Relaxed surfaces of OsSi2P4 (Pc)

Miller indices refer to the conventional cell with roughly a = 5.4 Å, b = 7.2 Å, c = 6.5 Å, beta = 117.2°. A slab's termination, or an adsorbate's site, needn't be the most stable one. Unless it was free, the lattice is the bulk crystal's, which may come from another functional.

A (001) slab (4 Os, 16 P and 8 Si atoms), relaxed in r2SCAN with the first 14 atoms held:
28
Lattice="5.4343 0 0 0 7.2595 0 0 0 24.1229" pbc="T T F"
P 4.963 1.825 10.093
P 2.284 3.817 10.173
P 2.242 7.113 10.158
Os 3.94 5.51 10.584
P 0.144 7.1 10.94
Si 0.197 3.861 10.962
Si 2.917 1.844 11.126
P 3.469 5.434 12.996
P 0.748 0.146 13.062
P 0.79 3.443 13.077
Os 2.446 1.75 13.487
P 4.084 0.159 13.843
Si 4.138 3.398 13.865
Si 1.423 5.416 14.03
P 0.958 5.479 7.14
P 3.721 0.141 7.177
P 3.794 3.417 7.547
Os 5.288 1.767 7.857
P 1.657 0.131 7.996
Si 1.579 3.439 7.983
Si 4.421 5.506 8.231
P 1.932 1.676 15.869
P 4.621 7.1 16.001
P 4.773 3.745 16.099
Os 0.986 5.462 16.248
Si 2.563 3.799 16.374
P 2.575 7.044 16.859
Si 5.407 1.736 17.028

A (010) slab (8 Os, 32 P and 16 Si atoms), relaxed in r2SCAN:
56
Lattice="5.4343 0 0 -0.5413 11.613 0 0 0 28.6067" pbc="T T F"
P 0.366 2.743 7.409
P 1.998 1.278 7.468
P 4.532 8.124 7.659
P 2.917 9.604 7.901
P 3.734 6.117 8.428
Os 3.94 2.331 8.558
Si 4.38 0.127 8.815
P 0.586 11.261 8.8
Os 1.006 8.867 8.882
Si 1.696 6.702 9.074
Si 0.168 3.198 10.158
P 2.294 2.494 10.333
P 4.789 8.391 10.588
Si 2.672 9.157 10.592
P 0.784 5.36 10.677
Si 4.137 6.259 10.763
Si 1.655 0.415 10.892
P 3.226 11.247 10.94
P 4.962 2.468 12.323
Si 2.909 3.478 12.295
Os 2.432 5.835 12.45
P 1.963 8.233 12.548
Si -0.056 9.323 12.544
Os 5.429 0.057 12.559
P 1.652 0.407 14.094
P 0.755 5.437 14.089
P 4.074 6.202 14.083
P 3.183 11.219 14.12
P 2.248 2.54 14.313
P 0.146 3.32 14.318
P 4.682 8.312 14.498
P 2.591 9.094 14.526
Os 3.939 2.974 15.895
Si 4.436 0.631 16.023
P 0.468 11.141 16.045
P 3.471 5.37 16.103
Os 0.936 8.726 16.118
Si 1.41 6.367 16.152
P 2.279 2.542 17.53
Si 0.162 3.311 17.57
Si 2.645 9.174 17.799
P 4.728 8.274 17.879
Si 1.732 0.463 17.973
P 3.302 11.311 17.975
P 0.794 5.387 18.114
Si 4.106 6.104 18.301
Si 0.198 9.618 19.498
Os 0.055 0.178 19.674
P 5.07 2.572 19.68
Si 2.887 3.051 19.656
Os 2.44 5.254 19.894
P 2.243 9.047 20.134
P 1.971 0.938 20.63
P 3.039 11.062 20.891
P 0.5 4.216 20.992
P 4.3 5.682 21.037

A (120) slab (8 Os, 32 P and 16 Si atoms), relaxed in r2SCAN with the first 28 atoms held:
56
Lattice="6.5301 0 0 -1.5573 12.087 0 0 0 24.319" pbc="T T F"
P 2.054 2.473 10.115
Si 1.27 8.427 10.092
Si 3.437 5.5 10.347
Si 2.659 11.509 10.301
P 5.319 2.665 10.37
Si 4.535 8.705 10.463
Os 5.751 4.914 10.669
Os 4.973 11.036 10.773
P 0.399 1.275 11.032
P -0.386 7.259 11.026
P 1.583 4.412 11.141
P 0.804 10.443 11.124
P 3.664 1.451 11.265
P 2.879 7.483 11.325
Si 5.314 4.564 12.994
P 4.54 10.697 13.017
Si 0.951 1.636 13.249
Si 0.172 7.645 13.203
P 1.275 10.888 13.272
Si 2.049 4.842 13.365
Os 3.265 1.051 13.571
Os 2.486 7.173 13.676
P 3.658 3.395 13.928
P 2.885 9.499 13.934
P 5.626 0.549 14.043
P 4.848 6.58 14.026
P 0.393 3.62 14.227
P -0.38 9.674 14.168
Si 5.297 0.265 6.954
P 4.525 6.287 7.129
P 1.279 6.597 7.443
Si 0.248 3.377 7.586
Si -0.524 9.418 7.845
Si 2.123 0.589 7.862
Os 1.682 8.8 7.911
Os 2.468 2.841 7.987
P 2.153 11.134 8.049
P 4.863 2.24 8.117
P 2.873 5.2 8.124
P 4.069 8.26 8.138
P -0.364 5.422 8.352
P -1.224 11.476 8.372
Si 2.846 0.698 15.931
P 2.021 6.835 15.933
Si 4.175 3.848 16.219
P 5.318 6.973 16.163
Si 5.99 1.021 16.35
Os -0.703 9.338 16.332
Si 3.383 9.897 16.265
Os 0.067 3.353 16.424
P -0.464 11.559 16.506
P 2.241 2.706 16.77
P 0.393 5.591 16.797
P 1.489 8.731 16.936
P 3.65 5.932 17.166
P 2.823 11.866 17.299

A (110) slab (6 Os, 24 P and 12 Si atoms), relaxed in r2SCAN with the first 14 atoms held:
42
Lattice="6.5301 0 0 2.4864 8.7206 0 0 0 25.5354" pbc="T T F"
Si 0.951 1.901 11.212
P 3.658 3.786 11.267
P 6.923 4.097 11.474
Os 3.265 1.457 11.711
P 8.584 7.691 12.001
P 5.319 7.956 12.178
P 5.626 1.14 12.323
Si 4.216 4.875 13.192
P 6.929 6.866 13.264
P 3.664 7.109 13.426
Os 6.53 4.587 13.795
Si 2.827 1.9 14.021
Si 6.092 2.285 14.277
P 2.361 4.144 14.323
P 3.347 7.022 7.325
P 5.576 6.452 7.392
Si 3.427 4.863 7.599
Os 5.627 4.175 7.835
P 1.992 1.606 7.91
P 1.5 3.809 8.207
P 5.292 2.003 8.3
Si 6.708 7.561 9.076
P 0.377 0.854 9.263
P 3.611 1.074 9.362
Os 2.509 7.252 9.728
Si 5.302 4.62 10.064
Si 2.043 4.956 10.22
P 4.851 6.866 10.31
Si 7.46 7.931 15.236
P 1.189 1.143 15.345
P 4.429 1.41 15.476
Os 3.276 7.51 15.72
P 6.158 4.981 16.075
P 2.884 5.234 16.204
P 5.575 7.138 16.393
P 4.498 4.106 17.25
Si 1.784 2.219 17.361
P 7.798 4.528 17.517
Os 4.197 1.869 17.665
Si 8.835 8.255 17.746
Si 6.528 8.302 18.087
P 6.504 1.542 18.633

A (10-2) slab (8 Os, 32 P and 16 Si atoms), relaxed in r2SCAN with the first 24 atoms held:
56
Lattice="7.2595 0 0 0 9.7888 0 0 0 26.0958" pbc="T T F"
P 3.817 2.616 10.805
P 7.113 2.658 10.792
P 3.443 7.51 10.805
P 0.146 7.553 10.792
Os 5.51 1.039 11.458
Os 1.75 5.933 11.458
P 0.159 4.404 12.142
P 7.1 9.298 12.142
Si 3.398 4.347 12.156
Si 3.861 9.242 12.156
P 1.825 0.507 12.459
P 5.434 5.401 12.459
Si 5.416 2.06 13.637
Si 1.844 6.955 13.637
P 3.443 3.135 14.029
P 0.146 3.178 14.016
P 3.817 8.029 14.029
P 7.113 8.072 14.016
Os 1.75 1.558 14.681
Os 5.51 6.453 14.681
P 0.159 0.029 15.365
Si 3.861 4.867 15.38
P 7.1 4.923 15.365
Si 3.398 9.761 15.38
P 3.379 2.067 7.398
P 3.88 6.961 7.398
P 0.215 2.21 7.495
P 7.045 7.104 7.495
Si 5.42 1.515 7.893
Si 1.84 6.41 7.893
Os 1.761 0.537 8.394
Os 5.499 5.432 8.394
Si 3.855 3.784 8.838
Si 3.404 8.679 8.838
P 7.086 3.88 8.914
P 0.174 8.774 8.914
P 1.827 4.76 9.31
P 5.433 9.655 9.31
Si 1.844 1.535 10.437
Si 5.416 6.429 10.437
P 5.431 1.013 15.668
P 1.828 5.908 15.668
Si 1.802 2.556 16.854
Si 5.457 7.451 16.854
P 3.793 3.606 17.307
P 7.146 3.752 17.253
P 3.466 8.501 17.307
P 0.113 8.646 17.253
Os 5.487 2.064 17.672
Os 1.773 6.958 17.672
Si 3.687 0.695 18.238
Si 3.573 5.59 18.238
P 7.027 0.501 18.703
P 0.232 5.396 18.703
P 1.738 1.548 18.896
P 5.522 6.442 18.896

A (11-2) slab (8 Os, 32 P and 16 Si atoms), relaxed in r2SCAN with the first 21 atoms held:
56
Lattice="9.0682 0 0 -4.3455 8.5742 0 0 0 26.0351" pbc="T T F"
P -3.497 7.499 11.102
Si 4.068 1.536 11.464
Si -2.268 5.619 11.652
Os 0.065 6.145 11.682
P 2.367 6.726 11.725
P 0.24 2.31 11.843
Si 3.555 4.796 12.186
P 6.099 1.621 12.566
P 0.357 4.238 12.953
Os 0.505 0.315 13.102
P 2.974 8.384 13.082
P 2.853 0.821 13.193
P 5.514 4.944 13.345
Si -0.292 7.508 13.636
P 2.315 4.298 14.048
Si 5.534 6.91 14.41
Si 3.544 2.418 14.598
Os 5.877 2.944 14.628
P -0.89 3.525 14.671
P 1.706 7.683 14.79
Si 0.299 1.595 15.132
P 0.158 7.105 6.815
P 6.885 2.618 7.346
P 4.789 6.673 7.288
Os -2.09 6.682 7.471
Si 1.41 5.953 8.211
P 5.032 2.138 8.405
Si -1.806 4.651 8.449
Si 0.965 8.45 8.54
P 0.801 1.402 8.552
Os 7.482 0.867 8.887
P 3.568 5.541 8.851
Si -2.367 8.117 9.275
P 0.238 4.741 9.642
P 1.52 2.916 10.024
P 3.6 7.475 10.034
Os 3.845 3.501 10.136
P 6.115 4.055 10.284
P -0.351 8.133 10.346
Si 7.309 2.173 10.75
P -1.492 6.935 15.43
P 6.201 1.05 15.921
P -0.29 5.109 16.018
Os 1.973 5.696 16.08
P 2.197 1.777 16.33
P 4.337 6.129 16.313
Si 5.653 4.2 16.678
P 8.156 1.109 16.998
Si 2.661 3.759 17.223
Si -3.846 7.934 17.214
Os -1.539 8.293 17.229
P 4.872 0.733 17.696
P -1.355 4.518 17.824
Si 0.793 7.016 17.793
P 4.499 3.18 18.365
P -1.139 6.527 18.819
